Relaxed surfaces of PtSi2 (Pnnm)

Miller indices refer to the conventional cell with roughly a = 6.0 Å, b = 5.5 Å, c = 2.9 Å. A slab's termination, or an adsorbate's site, needn't be the most stable one. Unless it was free, the lattice is the bulk crystal's, which may come from another functional.

A (011) slab (10 Pt and 20 Si atoms), relaxed in r2SCAN:
30
Lattice="6.0501 0 0 0 6.2889 0 0 0 25.1254" pbc="T T F"
Pt 3.024 1.422 7.462
Pt 0.001 4.567 7.462
Si 5.339 2.275 7.643
Si 3.736 5.419 7.643
Si 0.803 0.53 7.67
Si 2.223 3.674 7.67
Si 3.734 2.064 9.642
Si 5.342 5.209 9.642
Pt 0.006 1.237 10.041
Pt 3.019 4.381 10.041
Si 2.267 0.406 10.435
Si 0.758 3.55 10.435
Si 5.311 0.216 12.145
Si 3.765 3.36 12.145
Pt 0 2.53 12.563
Pt 3.025 5.674 12.563
Si 2.286 1.7 12.98
Si 0.739 4.844 12.98
Si 5.292 1.51 14.69
Si 3.783 4.654 14.69
Pt 3.031 0.679 15.084
Pt 6.044 3.823 15.084
Si 2.316 2.996 15.484
Si 0.709 6.14 15.484
Si 3.828 1.386 17.456
Si 0.711 2.785 17.483
Si 5.248 4.53 17.456
Si 2.314 5.93 17.483
Pt 6.049 0.494 17.663
Pt 3.026 3.638 17.663
